Relaxed structures from a DFT study of F2 adsorbed on bare C54-TiSi2(001)

They can include metastable forms and reference structures, such as a clean host or a free molecule. Learned potentials proposed many of the starting structures, and made any amorphous part.

A slab (F2Si64Ti32), relaxed in r2SCAN+rVV10 with the first 48 atoms held:
98
Lattice="12.5473 0 0 -1.763 12.492 0 0 0 23" pbc="T T F"
Si 4.962 0.254 5
Ti 2.242 0.781 5
Si 12.07 1.307 5
Si 9.447 1.816 5
Ti 6.727 2.342 5
Si 4.008 2.869 5
Si 1.384 3.377 5
Ti 11.212 3.904 5
Si 8.493 4.43 5
Si 5.869 4.939 5
Ti 3.15 5.465 5
Si 0.43 5.992 5
Si 10.354 6.5 5
Ti 7.635 7.027 5
Si 4.915 7.553 5
Si 2.292 8.062 5
Ti -0.428 8.588 5
Si 9.4 9.115 5
Si 6.776 9.623 5
Ti 4.057 10.15 5
Si 1.337 10.676 5
Si -1.286 11.184 5
Ti 8.542 11.711 5
Si 5.822 12.238 5
Ti 0 0 7.127
Si 9.828 0.527 7.127
Si 7.204 1.035 7.127
Ti 4.485 1.562 7.127
Si 1.765 2.088 7.127
Si 11.689 2.596 7.127
Ti 8.97 3.123 7.127
Si 6.25 3.65 7.127
Si 3.627 4.158 7.127
Ti 0.907 4.684 7.127
Si 10.735 5.211 7.127
Si 8.112 5.719 7.127
Ti 5.392 6.246 7.127
Si 2.673 6.773 7.127
Si 0.049 7.281 7.127
Ti 9.877 7.808 7.127
Si 7.157 8.334 7.127
Si 4.534 8.842 7.127
Ti 1.815 9.369 7.127
Si -0.905 9.896 7.127
Si 9.019 10.404 7.127
Ti 6.299 10.931 7.127
Si 3.58 11.457 7.127
Si 0.956 11.965 7.127
Ti 10.778 1.539 9.233
Si 8.047 2.077 9.247
Si 6.305 7.298 9.235
Ti 3.587 7.822 9.245
Ti 0.025 10.93 9.247
Ti 6.27 0.003 9.318
Si 3.579 0.494 9.255
Si 0.95 0.985 9.29
Si 5.391 2.638 9.29
Si -0.001 3.629 9.27
Si 9.92 4.093 9.326
Si 4.45 5.255 9.318
Si 1.817 5.761 9.257
Ti 11.661 6.242 9.329
Si 8.96 6.758 9.265
Si 0.862 8.383 9.294
Si 10.799 8.869 9.263
Ti 8.088 9.375 9.317
Si 5.366 9.89 9.259
Si 2.756 10.374 9.292
Si 9.853 11.478 9.286
Si 7.23 11.97 9.258
Ti 2.688 3.134 9.357
Ti 7.19 4.677 9.361
Si 6.536 6.144 11.303
Si 11.21 0.295 11.425
Ti 8.496 0.803 11.369
Si 5.772 1.46 11.392
Si 3.209 1.6 11.367
Ti 0.512 2.298 11.392
Si 2.092 4.634 11.364
Si -0.462 4.738 11.401
Ti 9.427 5.463 11.436
Ti 1.296 7.081 11.406
Si 11.127 7.701 11.38
Si 8.591 7.907 11.384
Ti 5.871 8.592 11.391
Si 3.146 9.05 11.433
Ti 10.278 10.169 11.405
Si 7.58 10.821 11.385
Si 5.038 11.052 11.376
Ti 2.346 11.689 11.408
Si 10.359 2.649 11.451
Si 7.763 3.281 11.457
Si 3.975 6.633 11.458
Si 0.475 9.753 11.461
Si -0.404 12.131 11.457
Ti 4.883 3.939 11.587
F 8.297 4.326 12.836
F 4.859 3.983 13.386

A slab (F2Si64Ti32), relaxed in r2SCAN+rVV10 with the first 48 atoms held:
98
Lattice="12.5473 0 0 -1.763 12.492 0 0 0 23" pbc="T T F"
Si 4.962 0.254 5
Ti 2.242 0.781 5
Si 12.07 1.307 5
Si 9.447 1.816 5
Ti 6.727 2.342 5
Si 4.008 2.869 5
Si 1.384 3.377 5
Ti 11.212 3.904 5
Si 8.493 4.43 5
Si 5.869 4.939 5
Ti 3.15 5.465 5
Si 0.43 5.992 5
Si 10.354 6.5 5
Ti 7.635 7.027 5
Si 4.915 7.553 5
Si 2.292 8.062 5
Ti -0.428 8.588 5
Si 9.4 9.115 5
Si 6.776 9.623 5
Ti 4.057 10.15 5
Si 1.337 10.676 5
Si -1.286 11.184 5
Ti 8.542 11.711 5
Si 5.822 12.238 5
Ti 0 0 7.127
Si 9.828 0.527 7.127
Si 7.204 1.035 7.127
Ti 4.485 1.562 7.127
Si 1.765 2.088 7.127
Si 11.689 2.596 7.127
Ti 8.97 3.123 7.127
Si 6.25 3.65 7.127
Si 3.627 4.158 7.127
Ti 0.907 4.684 7.127
Si 10.735 5.211 7.127
Si 8.112 5.719 7.127
Ti 5.392 6.246 7.127
Si 2.673 6.773 7.127
Si 0.049 7.281 7.127
Ti 9.877 7.808 7.127
Si 7.157 8.334 7.127
Si 4.534 8.842 7.127
Ti 1.815 9.369 7.127
Si -0.905 9.896 7.127
Si 9.019 10.404 7.127
Ti 6.299 10.931 7.127
Si 3.58 11.457 7.127
Si 0.956 11.965 7.127
Ti 6.273 0.003 9.233
Ti 2.701 3.107 9.242
Si 4.487 5.168 9.236
Ti 8.079 9.381 9.247
Si 3.547 0.556 9.287
Si 0.928 1.042 9.257
Ti 10.755 1.563 9.331
Si 8.062 2.051 9.26
Si 5.431 2.552 9.287
Si -0.019 3.646 9.255
Si 9.886 4.17 9.265
Ti 7.192 4.688 9.343
Si 1.845 5.686 9.319
Ti 11.655 6.244 9.31
Si 8.934 6.835 9.286
Si 6.289 7.317 9.271
Si 0.899 8.296 9.293
Si 10.819 8.84 9.265
Si 5.341 9.944 9.322
Si 2.735 10.428 9.252
Ti 0.043 10.919 9.325
Si 9.862 11.435 9.257
Si 7.243 11.92 9.296
Ti 3.597 7.811 9.382
Si 4.121 6.253 11.314
Si 11.276 0.093 11.366
Ti 8.573 0.735 11.399
Si 5.804 1.218 11.441
Si 3.167 1.883 11.434
Ti 0.421 2.341 11.394
Si 10.21 3.046 11.401
Si 7.676 3.169 11.389
Ti 4.994 3.857 11.397
Si 2.275 4.294 11.445
Si -0.351 4.811 11.352
Ti 9.36 5.512 11.367
Si 6.682 6.184 11.387
Si 11.092 7.651 11.368
Si 0.58 9.473 11.402
Ti 10.375 10.149 11.407
Si 4.891 11.341 11.437
Ti 2.226 11.722 11.388
Si -0.48 12.383 11.37
Si 8.487 8.189 11.465
Ti 5.782 8.607 11.471
Si 3.152 9.308 11.481
Si 7.641 10.566 11.468
Ti 1.381 6.966 11.594
F 4.142 8.791 12.874
F 1.489 6.964 13.39

A slab (F2Si64Ti32), relaxed in rev-vdW-DF2 with the first 48 atoms held:
98
Lattice="12.6175 0 0 -1.7729 12.5619 0 0 0 23.1288" pbc="T T F"
Si 4.99 0.255 5.028
Ti 2.255 0.785 5.028
Si 12.138 1.314 5.028
Si 9.5 1.826 5.028
Ti 6.765 2.355 5.028
Si 4.03 2.885 5.028
Si 1.392 3.396 5.028
Ti 11.275 3.926 5.028
Si 8.541 4.455 5.028
Si 5.902 4.967 5.028
Ti 3.168 5.496 5.028
Si 0.432 6.026 5.028
Si 10.412 6.536 5.028
Ti 7.678 7.066 5.028
Si 4.942 7.595 5.028
Si 2.305 8.107 5.028
Ti -0.43 8.636 5.028
Si 9.453 9.166 5.028
Si 6.814 9.677 5.028
Ti 4.08 10.207 5.028
Si 1.344 10.736 5.028
Si -1.293 11.247 5.028
Ti 8.59 11.777 5.028
Si 5.855 12.306 5.028
Ti 0 0 7.167
Si 9.883 0.53 7.167
Si 7.244 1.041 7.167
Ti 4.51 1.571 7.167
Si 1.775 2.1 7.167
Si 11.755 2.611 7.167
Ti 9.02 3.141 7.167
Si 6.285 3.67 7.167
Si 3.647 4.181 7.167
Ti 0.912 4.71 7.167
Si 10.795 5.24 7.167
Si 8.157 5.751 7.167
Ti 5.422 6.281 7.167
Si 2.688 6.811 7.167
Si 0.049 7.322 7.167
Ti 9.932 7.852 7.167
Si 7.197 8.381 7.167
Si 4.559 8.892 7.167
Ti 1.825 9.421 7.167
Si -0.91 9.951 7.167
Si 9.069 10.462 7.167
Ti 6.334 10.992 7.167
Si 3.6 11.521 7.167
Si 0.961 12.032 7.167
Si 0.914 1.064 9.305
Si 8.111 2.072 9.343
Si 5.431 2.617 9.304
Ti 2.7 3.149 9.3
Si -0.033 3.717 9.338
Si 9.924 4.211 9.305
Si 4.492 5.239 9.316
Si 1.854 5.721 9.337
Ti -0.887 6.281 9.303
Si 8.989 6.842 9.338
Si 6.351 7.322 9.316
Si 0.919 8.35 9.305
Si 10.876 8.846 9.338
Ti 8.143 9.413 9.3
Si 5.412 9.946 9.304
Si 2.732 10.489 9.343
Si 9.93 11.498 9.305
Ti 6.308 0 9.38
Si 3.579 0.555 9.368
Ti 10.821 1.567 9.395
Ti 7.225 4.711 9.352
Ti 3.618 7.851 9.352
Ti 0.023 10.995 9.395
Si 7.264 12.006 9.368
Si 11.334 0.063 11.429
Si 5.745 1.459 11.416
Ti 0.417 2.393 11.441
Si 10.332 3.094 11.429
Si 7.731 3.291 11.449
Si 6.706 6.127 11.447
Si 4.137 6.434 11.447
Si 3.113 9.271 11.449
Si 0.512 9.468 11.429
Ti 10.426 10.168 11.442
Si 5.099 11.103 11.416
Si -0.491 12.498 11.429
Si 3.13 1.931 11.511
Ti 4.98 3.929 11.45
Si 2.251 4.402 11.493
Si -0.407 5.059 11.516
Ti 9.413 5.516 11.458
Ti 1.429 7.044 11.458
Si 11.25 7.502 11.515
Si 8.591 8.161 11.493
Ti 5.862 8.633 11.45
Si 7.713 10.63 11.512
Ti 8.584 0.757 11.651
Ti 2.258 11.803 11.651
F 8.622 0.731 13.459
F 2.22 11.831 13.46

A slab (F2Si64Ti32), relaxed in vdW-DF2 with the first 48 atoms held:
98
Lattice="12.8861 0 0 -1.8106 12.8293 0 0 0 23.621" pbc="T T F"
Si 5.096 0.261 5.135
Ti 2.303 0.802 5.135
Si 12.396 1.342 5.135
Si 9.702 1.865 5.135
Ti 6.909 2.405 5.135
Si 4.116 2.946 5.135
Si 1.421 3.468 5.135
Ti 11.515 4.009 5.135
Si 8.722 4.55 5.135
Si 6.028 5.072 5.135
Ti 3.235 5.613 5.135
Si 0.442 6.154 5.135
Si 10.634 6.676 5.135
Ti 7.841 7.217 5.135
Si 5.048 7.757 5.135
Si 2.354 8.28 5.135
Ti -0.44 8.82 5.135
Si 9.654 9.361 5.135
Si 6.959 9.883 5.135
Ti 4.166 10.424 5.135
Si 1.373 10.964 5.135
Si -1.321 11.486 5.135
Ti 8.773 12.027 5.135
Si 5.979 12.568 5.135
Ti 0 0 7.319
Si 10.093 0.541 7.319
Si 7.399 1.063 7.319
Ti 4.606 1.604 7.319
Si 1.813 2.144 7.319
Si 12.005 2.666 7.319
Ti 9.212 3.207 7.319
Si 6.419 3.749 7.319
Si 3.725 4.27 7.319
Ti 0.931 4.811 7.319
Si 11.025 5.352 7.319
Si 8.331 5.873 7.319
Ti 5.538 6.415 7.319
Si 2.745 6.956 7.319
Si 0.05 7.478 7.319
Ti 10.144 8.019 7.319
Si 7.35 8.559 7.319
Si 4.656 9.081 7.319
Ti 1.864 9.622 7.319
Si -0.929 10.163 7.319
Si 9.262 10.685 7.319
Ti 6.469 11.226 7.319
Si 3.677 11.766 7.319
Si 0.982 12.288 7.319
Ti -0.906 6.415 9.445
Ti 6.443 0 9.534
Si 3.581 0.479 9.506
Si 1.009 1.068 9.546
Si 5.621 2.627 9.491
Si 10.143 4.284 9.477
Si 4.596 5.364 9.498
Si 1.879 5.813 9.476
Si 9.195 7.018 9.477
Si 6.478 7.465 9.498
Si 0.931 8.545 9.477
Si 5.453 10.204 9.491
Si 10.065 11.761 9.546
Si 7.494 12.35 9.506
Ti 11.097 1.621 9.561
Si 8.266 2.069 9.604
Ti 2.825 3.157 9.584
Si 0.013 3.805 9.554
Ti 7.388 4.797 9.554
Ti 3.687 8.032 9.554
Si 11.061 9.025 9.554
Ti 8.249 9.672 9.584
Si 2.808 10.76 9.604
Ti -0.022 11.208 9.561
Si 4.804 1.422 11.477
Si 6.271 11.407 11.477
Si 10.511 3.227 11.644
Ti 5.162 4.034 11.622
Ti 9.624 5.666 11.583
Ti 1.449 7.162 11.583
Ti 5.911 8.794 11.622
Si 0.564 9.603 11.644
Si 11.663 0.062 11.71
Ti 0.417 2.44 11.655
Si 7.882 3.269 11.718
Si 2.46 4.762 11.716
Si 6.802 6.285 11.672
Si 4.271 6.544 11.672
Si 8.612 8.068 11.716
Si 3.192 9.56 11.718
Ti 10.656 10.388 11.655
Si -0.589 12.765 11.709
Si -0.526 5.212 11.755
Si 11.6 7.616 11.755
Ti 9.111 0.92 12.006
Ti 1.962 11.908 12.006
Si 2.938 2.63 12.535
Si 8.136 10.199 12.536
F 9.066 0.859 13.835
F 2.006 11.971 13.835

A slab (F2Si64Ti32), relaxed in optB88-vdW with the first 48 atoms held:
98
Lattice="12.6778 0 0 -1.7814 12.6219 0 0 0 23.2392" pbc="T T F"
Si 5.014 0.257 5.052
Ti 2.265 0.789 5.052
Si 12.195 1.321 5.052
Si 9.545 1.835 5.052
Ti 6.797 2.366 5.052
Si 4.05 2.899 5.052
Si 1.398 3.412 5.052
Ti 11.329 3.945 5.052
Si 8.581 4.476 5.052
Si 5.93 4.99 5.052
Ti 3.183 5.522 5.052
Si 0.434 6.054 5.052
Si 10.462 6.568 5.052
Ti 7.714 7.1 5.052
Si 4.966 7.632 5.052
Si 2.316 8.146 5.052
Ti -0.433 8.677 5.052
Si 9.498 9.21 5.052
Si 6.847 9.723 5.052
Ti 4.099 10.256 5.052
Si 1.351 10.787 5.052
Si -1.299 11.3 5.052
Ti 8.631 11.833 5.052
Si 5.883 12.365 5.052
Ti 0 0 7.201
Si 9.93 0.532 7.201
Si 7.279 1.046 7.201
Ti 4.532 1.578 7.201
Si 1.783 2.11 7.201
Si 11.811 2.623 7.201
Ti 9.063 3.156 7.201
Si 6.315 3.688 7.201
Si 3.665 4.201 7.201
Ti 0.916 4.733 7.201
Si 10.847 5.265 7.201
Si 8.196 5.779 7.201
Ti 5.448 6.311 7.201
Si 2.701 6.843 7.201
Si 0.049 7.357 7.201
Ti 9.98 7.889 7.201
Si 7.231 8.421 7.201
Si 4.581 8.934 7.201
Ti 1.834 9.466 7.201
Si -0.914 9.999 7.201
Si 9.113 10.512 7.201
Ti 6.364 11.045 7.201
Si 3.617 11.576 7.201
Si 0.966 12.089 7.201
Si 0.915 1.069 9.346
Si 5.458 2.623 9.344
Ti 2.712 3.165 9.33
Si 9.967 4.232 9.345
Ti -0.891 6.311 9.335
Si 0.928 8.389 9.345
Ti 8.183 9.457 9.33
Si 5.438 10.001 9.344
Si 9.98 11.552 9.346
Ti 6.338 0 9.423
Si 3.594 0.566 9.413
Ti 10.875 1.573 9.444
Si 8.158 2.073 9.379
Si -0.033 3.743 9.38
Ti 7.262 4.731 9.404
Si 4.515 5.263 9.353
Si 1.862 5.739 9.381
Si 9.033 6.884 9.382
Si 6.38 7.359 9.353
Ti 3.634 7.891 9.404
Si 10.928 8.88 9.38
Si 2.737 10.548 9.379
Ti 0.021 11.048 9.444
Si 7.302 12.055 9.413
Si 11.397 0.045 11.479
Si 5.757 1.464 11.463
Ti 0.413 2.412 11.475
Si 10.389 3.134 11.481
Si 7.789 3.266 11.489
Ti 5.018 3.944 11.481
Ti 9.443 5.547 11.49
Si 6.727 6.187 11.493
Si 4.168 6.434 11.493
Ti 1.451 7.074 11.491
Ti 5.876 8.677 11.481
Si 3.107 9.355 11.489
Si 0.507 9.489 11.482
Ti 10.481 10.209 11.476
Si 5.139 11.158 11.463
Si -0.501 12.576 11.479
Si 3.135 1.981 11.574
Si 2.274 4.395 11.554
Si -0.42 5.121 11.586
Si 11.315 7.5 11.585
Si 8.62 8.227 11.555
Si 7.761 10.64 11.575
Ti 8.636 0.751 11.694
Ti 2.259 11.869 11.694
F 8.682 0.715 13.505
F 2.211 11.907 13.505

A slab (F2Si64Ti32), relaxed in RPBE with the first 48 atoms held:
98
Lattice="12.7079 0 0 -1.7856 12.6519 0 0 0 23.2944" pbc="T T F"
Si 5.026 0.257 5.064
Ti 2.271 0.791 5.064
Si 12.225 1.324 5.064
Si 9.568 1.839 5.064
Ti 6.813 2.372 5.064
Si 4.059 2.906 5.064
Si 1.402 3.42 5.064
Ti 11.355 3.954 5.064
Si 8.602 4.487 5.064
Si 5.944 5.002 5.064
Ti 3.19 5.535 5.064
Si 0.435 6.069 5.064
Si 10.486 6.583 5.064
Ti 7.733 7.117 5.064
Si 4.978 7.65 5.064
Si 2.321 8.165 5.064
Ti -0.433 8.698 5.064
Si 9.52 9.232 5.064
Si 6.863 9.746 5.064
Ti 4.109 10.28 5.064
Si 1.354 10.813 5.064
Si -1.302 11.327 5.064
Ti 8.651 11.861 5.064
Si 5.896 12.395 5.064
Ti 0 0 7.218
Si 9.954 0.534 7.218
Si 7.296 1.048 7.218
Ti 4.542 1.582 7.218
Si 1.788 2.115 7.218
Si 11.839 2.629 7.218
Ti 9.085 3.163 7.218
Si 6.33 3.697 7.218
Si 3.673 4.211 7.218
Ti 0.919 4.744 7.218
Si 10.872 5.278 7.218
Si 8.216 5.792 7.218
Ti 5.461 6.326 7.218
Si 2.707 6.86 7.218
Si 0.05 7.374 7.218
Ti 10.003 7.908 7.218
Si 7.249 8.441 7.218
Si 4.592 8.955 7.218
Ti 1.838 9.489 7.218
Si -0.917 10.023 7.218
Si 9.134 10.537 7.218
Ti 6.38 11.071 7.218
Si 3.626 11.604 7.218
Si 0.968 12.118 7.218
Ti 6.354 0 9.447
Si 3.602 0.561 9.445
Si 0.923 1.075 9.372
Si 8.168 2.08 9.412
Si 5.476 2.637 9.37
Ti 2.72 3.173 9.359
Si -0.038 3.745 9.409
Si 9.997 4.245 9.37
Ti 7.278 4.744 9.418
Si 4.521 5.274 9.382
Si 1.872 5.761 9.408
Ti -0.893 6.326 9.363
Si 9.05 6.892 9.408
Si 6.4 7.377 9.381
Ti 3.644 7.908 9.418
Si 0.924 8.406 9.37
Si 10.959 8.907 9.409
Ti 8.201 9.479 9.359
Si 5.444 10.017 9.37
Si 2.753 10.571 9.412
Si 9.998 11.576 9.372
Si 7.32 12.091 9.445
Ti 10.9 1.577 9.462
Ti 0.022 11.074 9.462
Si 11.421 0.053 11.505
Si 5.772 1.475 11.492
Ti 0.42 2.414 11.527
Si 10.405 3.129 11.503
Si 7.79 3.3 11.521
Ti 5.019 3.958 11.534
Ti 9.48 5.559 11.543
Si 6.751 6.186 11.52
Si 4.169 6.465 11.52
Ti 1.44 7.091 11.543
Ti 5.901 8.694 11.534
Si 3.131 9.351 11.521
Si 0.517 9.524 11.504
Ti 10.5 10.236 11.528
Si 5.15 11.177 11.493
Si -0.499 12.597 11.505
Si 3.146 1.958 11.59
Si 2.268 4.43 11.569
Si -0.417 5.103 11.596
Si 11.337 7.548 11.596
Si 8.652 8.222 11.569
Si 7.774 10.693 11.591
Ti 8.652 0.76 11.76
Ti 2.269 11.891 11.76
F 8.691 0.736 13.581
F 2.228 11.916 13.581
